Relaxed surfaces of CoRh4 (R-3m)

Miller indices refer to the conventional cell with roughly a = 2.7 Å, c = 32.6 Å. A slab's termination, or an adsorbate's site, needn't be the most stable one. Unless it was free, the lattice is the bulk crystal's, which may come from another functional.

A (01-15) slab (5 Co and 20 Rh atoms, net moment 13.5 μB), relaxed in r2SCAN:
25
Lattice="2.6677 0 0 1.3338 11.446 0 0 0 23.1066" pbc="T T F"
Rh 2.668 2.973 7.204
Rh 1.334 5.273 7.194
Rh 2.668 7.644 7.231
Rh 1.334 0.596 7.258
Co 1.334 9.8 7.435
Rh 2.668 4.536 9.346
Rh 1.334 2.206 9.367
Rh 1.334 6.915 9.379
Co 2.668 9.087 9.388
Rh 1.334 11.295 9.407
Rh 1.334 3.761 11.524
Rh 2.668 6.127 11.523
Rh 2.668 1.467 11.582
Co 1.334 8.337 11.553
Rh 2.668 10.548 11.583
Rh 2.668 3.023 13.74
Rh 1.334 5.379 13.7
Co 2.668 7.587 13.718
Rh 1.334 9.759 13.728
Rh 1.334 0.693 13.761
Co 1.334 6.874 15.672
Rh 2.668 4.632 15.848
Rh 1.334 2.255 15.903
Rh 2.668 9.03 15.876
Rh 1.334 11.401 15.912

A (0001) slab (1 Co and 4 Rh atoms, net moment 2.4 μB), relaxed in r2SCAN with the first atom held:
5
Lattice="2.6677 0 0 -1.3338 2.3103 0 0 0 22.8819" pbc="T T F"
Rh 0 1.54 11.291
Rh 0 0 7.182
Co 1.334 0.77 9.187
Rh 0 0 13.505
Rh 1.334 0.77 15.67

A (0 1 -1 11) slab (6 Co and 24 Rh atoms, net moment 14.2 μB), relaxed in r2SCAN:
30
Lattice="2.6677 0 0 1.3338 13.7092 0 0 0 24.7578" pbc="T T F"
Rh 1.334 1.66 7.247
Rh 1.334 9.519 7.515
Co 2.668 3.571 8.077
Rh 2.668 11.661 8.199
Rh 1.334 5.755 8.575
Rh 2.668 0.171 8.943
Rh 2.668 7.989 9.18
Co 1.334 2.262 9.688
Rh 1.334 10.232 9.99
Rh 2.668 4.373 10.403
Rh 2.668 12.502 10.77
Rh 1.334 6.639 11.103
Co 2.668 0.834 11.494
Rh 2.668 8.821 11.799
Rh 1.334 2.955 12.209
Rh 1.334 11.05 12.549
Rh 2.668 5.183 12.959
Co 2.668 13.17 13.263
Rh 1.334 7.366 13.655
Rh 2.668 1.503 13.988
Rh 2.668 9.631 14.354
Rh 1.334 3.773 14.768
Co 1.334 11.743 15.07
Rh 2.668 6.016 15.578
Rh 1.334 0.125 15.815
Rh 1.334 8.25 16.182
Rh 2.668 2.344 16.558
Co 2.668 10.434 16.681
Rh 1.334 4.485 17.243
Rh 1.334 12.344 17.511

A (1 0 -1 10) slab (6 Co and 24 Rh atoms, net moment 14.9 μB), relaxed in r2SCAN:
30
Lattice="2.6677 0 0 0 13.2472 0 0 0 23.8498" pbc="T T F"
Rh 0 13.147 7.247
Rh 0 2.595 7.25
Rh 0 7.778 7.325
Rh 0 10.486 7.287
Co 0 5.307 7.422
Rh 1.334 1.254 9.072
Rh 1.334 3.962 9.053
Co 1.334 6.578 9.131
Rh 1.334 11.822 9.09
Rh 1.334 9.109 9.155
Rh 0 5.293 10.941
Rh 0 2.582 10.976
Co 0 7.898 11.012
Rh 0 10.467 11.032
Rh 0 13.166 10.973
Rh 1.334 6.626 12.818
Co 1.334 9.195 12.838
Rh 1.334 1.264 12.874
Rh 1.334 3.928 12.877
Rh 1.334 11.8 12.909
Rh 0 7.985 14.695
Co 0 10.515 14.719
Rh 0 2.593 14.778
Rh 0 5.271 14.759
Rh 0 13.132 14.797
Co 1.334 11.786 16.428
Rh 1.334 9.316 16.525
Rh 1.334 1.251 16.599
Rh 1.334 3.947 16.602
Rh 1.334 6.608 16.563

A (0 2 -2 13) slab (10 Co and 40 Rh atoms, net moment 25.8 μB), relaxed in r2SCAN with the first 20 atoms held:
50
Lattice="2.6677 0 0 1.3338 23.769 0 0 0 24.573" pbc="T T F"
Rh 1.334 10.106 10.313
Rh 2.668 12.411 10.534
Rh 1.334 14.764 10.778
Co 2.668 16.958 10.948
Rh 1.334 19.151 11.117
Rh 2.668 21.504 11.361
Rh 2.668 0.04 11.582
Rh 1.334 2.393 11.826
Co 2.668 4.587 11.995
Rh 1.334 6.78 12.165
Rh 2.668 9.133 12.408
Rh 1.334 11.438 12.63
Rh 2.668 13.791 12.873
Co 1.334 15.985 13.043
Rh 2.668 18.178 13.212
Rh 1.334 20.531 13.456
Rh 2.668 22.836 13.677
Rh 2.668 1.42 13.921
Co 1.334 3.614 14.091
Rh 2.668 5.807 14.26
Rh 2.666 23.532 7.234
Rh 2.666 1.997 7.422
Rh 1.33 4.313 7.663
Co 2.662 6.455 8
Rh 1.331 8.706 8.036
Rh 2.667 11.062 8.233
Rh 1.334 13.339 8.448
Rh 2.668 15.683 8.702
Co 1.334 17.82 9.045
Rh 2.667 20.076 9.056
Rh 1.333 22.407 9.193
Rh 1.332 0.994 9.495
Rh 2.663 3.379 9.755
Co 1.325 5.557 9.882
Rh 2.666 7.757 10.094
Rh 1.334 8.154 14.511
Rh 2.668 10.465 14.736
Rh 1.334 12.813 14.941
Co 2.668 15.049 15.124
Rh 1.334 17.264 15.334
Rh 2.668 19.609 15.536
Rh 1.334 21.882 15.763
Rh 1.335 0.472 15.974
Co 2.669 2.735 15.991
Rh 1.335 4.878 16.334
Rh 2.668 7.22 16.593
Rh 1.334 9.498 16.81
Rh 2.668 11.85 17.001
Co 1.334 14.124 17.011
Rh 2.668 16.196 17.334

A (12-35) slab (12 Co and 48 Rh atoms, net moment 33 μB), relaxed in r2SCAN:
60
Lattice="7.058 0 0 -0.5041 10.8767 0 0 0 23.8843" pbc="T T F"
Rh 0.494 1.796 7.317
Rh 6.019 4.043 7.28
Rh 4.534 6.242 7.27
Rh 2.989 8.517 7.294
Co 1.469 10.583 7.558
Rh 2.036 6.168 8.046
Rh 5.086 1.698 8.108
Rh 3.54 3.962 8.062
Rh 0.502 8.388 8.086
Co 6.102 10.501 8.279
Rh 6.584 6.059 8.847
Rh 5.058 8.31 8.849
Rh 2.568 1.651 8.899
Rh 1.048 3.868 8.852
Co 3.546 10.379 8.946
Rh 0.018 1.502 9.829
Rh 5.556 3.744 9.788
Rh 4.026 5.941 9.77
Rh 2.503 8.2 9.792
Co 1.004 10.26 9.844
Rh 1.473 5.813 10.632
Rh 4.54 1.373 10.674
Rh 3.002 3.621 10.664
Rh -0.036 8.064 10.656
Co 5.548 10.167 10.667
Rh 2.03 1.259 11.531
Rh 0.501 3.518 11.535
Rh 6.031 5.711 11.508
Rh 4.515 7.96 11.494
Co 3.048 10.058 11.473
Rh 3.533 5.606 12.349
Rh 6.576 1.165 12.39
Rh 5.06 3.413 12.377
Rh 2.003 7.865 12.354
Co 0.481 9.943 12.411
Rh 4.069 1.06 13.228
Rh 1.031 5.503 13.221
Rh 6.551 7.751 13.211
Co 5.039 9.834 13.218
Rh 2.56 3.311 13.252
Co 2.525 9.741 14.04
Rh 1.53 0.924 14.093
Rh 0.007 3.183 14.114
Rh 5.535 5.381 14.097
Rh 4.016 7.622 14.055
Co -0.017 9.622 14.938
Rh 6.033 0.814 15.035
Rh 4.507 3.066 15.038
Rh 2.985 5.257 15.032
Rh 1.465 7.473 14.985
Co 4.485 9.5 15.606
Rh 3.531 0.737 15.799
Rh 1.997 2.956 15.838
Rh 0.493 5.162 15.822
Rh 6.006 7.427 15.777
Co 2.06 9.418 16.326
Rh 1.044 0.607 16.59
Rh 6.558 2.882 16.614
Rh 5.072 5.081 16.604
Rh 3.539 7.328 16.567

A (1 1 -2 15) slab (10 Co and 40 Rh atoms, net moment 25.8 μB), relaxed in r2SCAN:
50
Lattice="4.6205 0 0 -0.7701 12.6753 0 0 0 24.6487" pbc="T T F"
Rh 1.507 0.86 7.307
Rh 2.272 3.397 7.329
Rh -0.02 10.942 7.314
Rh 3.053 5.994 7.367
Co 3.817 8.342 7.547
Rh 3.821 0.139 8.262
Rh -0.05 2.694 8.27
Rh 0.754 5.29 8.339
Rh 2.312 10.197 8.284
Co 1.546 7.682 8.44
Rh 2.306 1.994 9.496
Rh 0.044 9.514 9.491
Rh 0.773 12.099 9.481
Rh 3.082 4.609 9.555
Co 3.875 7.016 9.552
Rh -0.012 1.294 10.601
Co 1.512 6.346 10.614
Rh 2.323 8.794 10.593
Rh 3.081 11.399 10.606
Rh 0.75 3.911 10.656
Rh 2.296 0.589 11.738
Rh 3.057 3.183 11.787
Co 3.85 5.639 11.801
Rh 0.02 8.122 11.753
Rh 0.781 10.717 11.772
Co 1.54 4.973 12.848
Rh 0.75 2.491 12.896
Rh 2.334 7.43 12.862
Rh 3.095 10.023 12.911
Rh 3.839 12.571 12.877
Co 3.878 4.267 14.034
Rh 0.02 6.702 13.992
Rh 0.782 9.319 14.047
Rh 1.54 11.889 14.043
Rh 3.068 1.818 14.056
Co 1.516 3.596 15.097
Rh 2.309 6.004 15.094
Rh 0.726 1.099 15.158
Rh 3.085 8.619 15.153
Rh 3.847 11.189 15.168
Co 3.845 2.93 16.209
Rh 0.016 5.323 16.31
Rh 3.079 0.416 16.365
Rh 0.82 7.919 16.379
Rh 1.569 10.473 16.386
Co 1.573 2.271 17.102
Rh 2.337 4.619 17.282
Rh 3.119 7.215 17.319
Rh 3.883 9.753 17.342
Rh 0.02 12.346 17.334

A (02-27) slab (10 Co and 40 Rh atoms, net moment 29.4 μB), relaxed in r2SCAN:
50
Lattice="2.6677 0 0 1.3338 22.2216 0 0 0 25.329" pbc="T T F"
Rh 1.334 2.687 7.246
Rh 2.668 0.409 7.499
Rh 1.334 18.281 7.882
Co 2.668 20.433 7.893
Rh 2.668 15.929 8.067
Rh 1.334 13.646 8.3
Rh 2.668 11.29 8.58
Rh 2.668 6.916 8.955
Co 1.334 9.085 8.96
Rh 1.334 4.591 9.079
Rh 2.668 2.273 9.438
Rh 2.668 22.122 9.723
Co 1.334 19.937 9.891
Rh 2.668 17.778 10.095
Rh 1.334 15.415 10.282
Rh 2.668 13.102 10.528
Rh 1.334 10.761 10.788
Co 2.668 8.563 10.978
Rh 1.334 6.382 11.162
Rh 2.668 4.039 11.368
Rh 1.334 1.728 11.691
Rh 1.334 21.586 11.951
Co 2.668 19.398 12.138
Rh 1.334 17.21 12.304
Rh 2.668 14.861 12.525
Rh 1.334 12.586 12.804
Rh 2.668 10.238 13.025
Co 1.334 8.05 13.191
Rh 2.668 5.862 13.378
Rh 1.334 3.498 13.638
Rh 2.668 1.187 13.961
Rh 2.668 21.066 14.167
Co 1.334 18.885 14.351
Rh 2.668 16.686 14.541
Rh 1.334 14.345 14.801
Rh 2.668 12.032 15.047
Rh 1.334 9.67 15.234
Co 2.668 7.51 15.438
Rh 1.334 5.325 15.606
Rh 2.668 2.953 15.891
Rh 1.334 0.635 16.25
Co 2.668 18.363 16.369
Rh 1.334 20.532 16.374
Rh 1.334 16.158 16.749
Rh 2.668 13.802 17.029
Rh 1.334 11.519 17.262
Co 1.334 7.015 17.436
Rh 2.668 9.167 17.447
Rh 2.668 4.817 17.83
Rh 1.334 2.539 18.083

A (0 2 -2 13) slab (10 Co and 40 Rh atoms, net moment 30 μB), relaxed in r2SCAN:
50
Lattice="2.6677 0 0 1.3338 23.769 0 0 0 24.5955" pbc="T T F"
Rh 2.668 5.951 7.2
Rh 1.334 8.243 7.404
Co 2.668 10.356 7.799
Rh 1.334 12.586 7.836
Rh 2.668 14.952 8.003
Rh 1.334 17.243 8.211
Rh 2.668 19.595 8.469
Rh 1.334 0.169 8.895
Co 1.334 21.716 8.886
Rh 2.668 2.511 9.043
Rh 1.334 4.8 9.132
Rh 2.668 7.232 9.467
Co 1.334 9.424 9.686
Rh 2.668 11.632 9.907
Rh 1.334 13.981 10.084
Rh 2.668 16.303 10.282
Rh 1.334 18.669 10.536
Co 2.668 20.837 10.765
Rh 1.334 23.045 10.982
Rh 1.334 1.619 11.164
Rh 2.668 3.929 11.295
Rh 1.334 6.278 11.529
Co 2.668 8.478 11.773
Rh 1.334 10.678 11.997
Rh 2.668 13.034 12.221
Rh 1.334 15.322 12.375
Rh 2.668 17.677 12.598
Co 1.334 19.877 12.822
Rh 2.668 22.078 13.066
Rh 2.668 0.657 13.3
Rh 1.334 2.967 13.431
Rh 2.668 5.311 13.613
Co 1.334 7.519 13.831
Rh 2.668 9.686 14.06
Rh 1.334 12.053 14.314
Rh 2.668 14.374 14.511
Rh 1.334 16.724 14.689
Co 2.668 18.931 14.91
Rh 1.334 21.123 15.129
Rh 2.668 23.555 15.464
Rh 2.668 2.076 15.552
Rh 1.334 4.418 15.701
Co 2.668 6.64 15.71
Rh 1.334 8.761 16.126
Rh 2.668 11.113 16.384
Rh 1.334 13.404 16.593
Rh 2.668 15.77 16.759
Co 1.334 18 16.797
Rh 2.668 20.113 17.191
Rh 1.334 22.405 17.396

A (11-20) slab (8 Co and 32 Rh atoms, net moment 27.3 μB), relaxed in r2SCAN:
40
Lattice="4.6205 0 0 1.5402 10.7789 0 0 0 23.6769" pbc="T T F"
Rh 1.534 4.305 7.25
Rh 4.626 6.474 7.25
Rh 3.1 2.046 7.282
Rh 3.061 8.733 7.282
Co 0 0 7.543
Rh 3.849 4.286 8.429
Rh 2.311 6.493 8.429
Rh 0.793 2.098 8.473
Rh 5.368 8.681 8.473
Co 2.31 0 8.581
Rh 1.552 4.316 9.838
Rh 4.609 6.463 9.838
Co 0 0 9.889
Rh 3.104 2.092 9.855
Rh 3.057 8.687 9.855
Co 2.31 0 11.137
Rh 0.788 2.054 11.204
Rh 3.859 4.296 11.2
Rh 2.302 6.483 11.2
Rh 5.373 8.725 11.204
Co 0 0 12.54
Rh 3.098 2.054 12.473
Rh 1.548 4.296 12.476
Rh 4.612 6.483 12.476
Rh 3.062 8.725 12.473
Co 2.31 0 13.788
Rh 0.793 2.092 13.822
Rh 3.862 4.316 13.839
Rh 2.298 6.463 13.839
Rh 5.367 8.687 13.822
Co 0 0 15.096
Rh 3.103 2.098 15.204
Rh 1.539 4.286 15.248
Rh 4.622 6.493 15.248
Rh 3.058 8.681 15.204
Co 2.31 0 16.134
Rh 0.79 2.046 16.395
Rh 3.845 4.305 16.427
Rh 2.316 6.474 16.427
Rh 5.371 8.733 16.395

A (01-18) slab (6 Co and 24 Rh atoms, net moment 15.1 μB), relaxed in r2SCAN with the first 12 atoms held:
30
Lattice="2.6677 0 0 0 12.4153 0 0 0 25.9332" pbc="T T F"
Rh 1.334 5.415 10.74
Rh 0 7.739 11.182
Rh 1.334 10.018 11.597
Rh 0 12.342 12.038
Co 1.334 2.098 12.392
Rh 0 4.269 12.746
Rh 1.334 6.593 13.187
Rh 0 8.871 13.602
Rh 1.334 11.195 14.044
Co 0 0.951 14.398
Rh 1.334 3.122 14.752
Rh 0 5.447 15.193
Rh 0 10.088 7.244
Rh 1.334 12.303 7.616
Rh 0 2.176 8.047
Co 1.334 4.28 8.551
Rh 0 6.522 8.773
Rh 1.334 8.824 9.114
Rh 0 11.141 9.597
Rh 1.334 1.082 10.061
Co 0 3.243 10.361
Rh 1.334 7.734 15.614
Rh 0 10.061 16.02
Co 1.334 12.257 16.399
Rh 0 2.031 16.784
Rh 1.334 4.35 17.187
Rh 0 6.6 17.597
Rh 1.334 8.927 17.992
Co 0 11.184 18.2
Rh 1.334 0.807 18.696

A (01-13) slab (14 Co and 56 Rh atoms, net moment 39 μB), relaxed in r2SCAN:
70
Lattice="2.6677 0 0 1.3338 33.0712 0 0 0 24.7712" pbc="T T F"
Rh 2.668 12.367 7.311
Rh 2.668 27.888 7.358
Rh 1.334 25.663 7.641
Rh 2.668 8.113 7.847
Co 1.334 10.272 7.788
Rh 2.668 23.356 8
Rh 1.334 5.775 8.108
Rh 2.668 3.5 8.437
Rh 2.668 19 8.543
Co 1.334 21.155 8.47
Rh 1.334 1.167 8.815
Rh 1.334 16.65 8.849
Rh 2.668 14.387 9.091
Rh 2.668 29.911 9.181
Co 1.334 32.042 9.255
Rh 1.334 12.062 9.524
Rh 1.334 27.573 9.544
Co 2.668 9.848 9.83
Rh 2.668 25.234 9.89
Rh 1.334 7.696 10.067
Rh 1.334 22.908 10.222
Rh 2.668 5.342 10.342
Co 2.668 20.715 10.499
Rh 1.334 3.036 10.679
Rh 1.334 18.557 10.771
Rh 2.668 0.699 11.053
Rh 2.668 16.19 11.08
Co 2.668 31.602 11.269
Rh 1.334 13.915 11.432
Rh 1.334 29.43 11.467
Rh 2.668 11.576 11.765
Rh 2.668 27.076 11.794
Co 1.334 9.393 12.043
Rh 1.334 24.818 12.169
Rh 2.668 7.206 12.295
Rh 2.668 22.476 12.476
Rh 1.334 4.864 12.602
Co 1.334 20.289 12.729
Rh 2.668 2.606 12.977
Rh 2.668 18.106 13.006
Rh 1.334 0.252 13.304
Rh 1.334 15.767 13.339
Co 1.334 31.151 13.502
Rh 2.668 13.492 13.691
Rh 2.668 28.983 13.718
Rh 1.334 11.125 14
Rh 1.334 26.646 14.092
Co 2.668 8.967 14.272
Rh 2.668 24.34 14.43
Rh 1.334 6.774 14.549
Rh 1.334 21.986 14.704
Rh 2.668 4.448 14.881
Co 2.668 19.834 14.941
Rh 1.334 2.109 15.227
Rh 1.334 17.62 15.248
Co 2.668 30.711 15.516
Rh 1.334 32.843 15.59
Rh 2.668 15.295 15.681
Rh 1.334 13.032 15.922
Rh 1.334 28.515 15.956
Rh 2.668 10.682 16.228
Co 1.334 8.527 16.301
Rh 2.668 26.182 16.334
Rh 1.334 23.907 16.663
Rh 2.668 6.326 16.771
Rh 2.668 21.569 16.924
Co 1.334 19.41 16.983
Rh 1.334 4.019 17.13
Rh 2.668 1.794 17.413
Rh 2.668 17.315 17.46
